Relaxed point defects in K2Cd3Te4 (P-3m1)

Each is one defect in a periodic cell, named by the atoms that it adds and removes. Nearby atoms may have rearranged, and its site needn't be the most stable one. Unless it was free, the lattice is the bulk crystal's, which may come from another functional.

One Cd vacancy (Cd23K16Te32), relaxed in r2SCAN+rVV10:
71
Lattice="9.3434 0 -8.2821 18.6867 0 0 -9.3434 -16.1832 8.2821" pbc="T T T"
K 9.359 -0.003 -8.265
Te 11.753 -1.436 -5.952
Te 16.295 -1.409 -5.99
Te 21.132 -1.375 -5.954
Te 6.933 -1.365 -5.941
Cd 9.322 -2.722 -5.153
Cd 18.714 -2.725 -5.221
Cd 16.424 -9.431 -3.055
Cd 20.98 -9.27 -3.135
Cd 4.523 -5.409 -3.124
Cd 11.696 -1.413 -3.056
Cd 16.349 -1.369 -3.096
Cd 21.058 -1.352 -3.067
Cd 11.673 -9.545 -2.983
Cd 13.993 -5.375 -2.975
Cd 6.996 -1.341 -3.046
Te 5.092 -9.929 -2.448
Te 6.505 -7.51 -2.448
Te 20.736 -6.548 -2.388
Te 14.112 -10.913 -2.318
Te 16.449 -6.665 -2.3
Te 18.706 -2.79 -2.318
Te 9.345 -10.793 -2.152
Te 11.605 -6.745 -2.215
Te 9.314 -2.827 -2.248
Te 18.798 -10.777 -2.132
Te 4.681 -2.763 -2.094
Te 14.043 -2.682 -2.041
K 16.401 -12.237 -0.06
K 7.046 -12.036 -0.052
K 14.052 -8.131 -0.074
K 9.379 -16.178 0.008
K 14.056 -16.102 0.049
K 11.718 -12.153 -0.044
K 2.364 -12.093 0.03
K 9.278 -8.186 -0.046
K 0.058 -8.041 -0.029
K 6.943 -4.094 0.02
K 11.701 -4.035 0.026
K 16.395 -4.041 0.048
K 4.689 -0.032 0.009
K 2.261 -4.057 0.069
K 4.456 -7.941 0.328
Te -2.137 -9.567 1.929
Te 9.305 -5.398 2.034
Te 4.701 -13.484 2.066
Te 0.055 -13.41 2.295
Te 9.369 -13.378 2.29
Te 14.052 -13.384 2.258
Te 11.649 -9.496 2.286
Te 7.05 -9.431 2.321
Te -0.084 -5.452 2.284
Te 14.046 -5.343 2.3
Te 2.222 -9.504 2.369
Te 4.607 -5.223 2.411
Cd 14.221 -10.589 2.941
Cd -2.407 -7.038 2.94
Cd 7.027 -14.827 3.037
Cd 11.642 -6.734 2.966
Cd -2.295 -14.787 3.133
Cd 2.381 -14.849 3.08
Cd 11.722 -14.795 3.101
Cd 4.66 -10.811 3.1
Cd 6.979 -6.684 3.111
Cd 2.286 -6.764 3.193
Cd 9.381 -13.468 5.176
Cd 0.088 -13.409 5.229
Te 6.969 -14.801 5.939
Te 2.458 -14.859 5.973
Te -2.351 -14.784 6.027
Te 11.789 -14.779 6.016
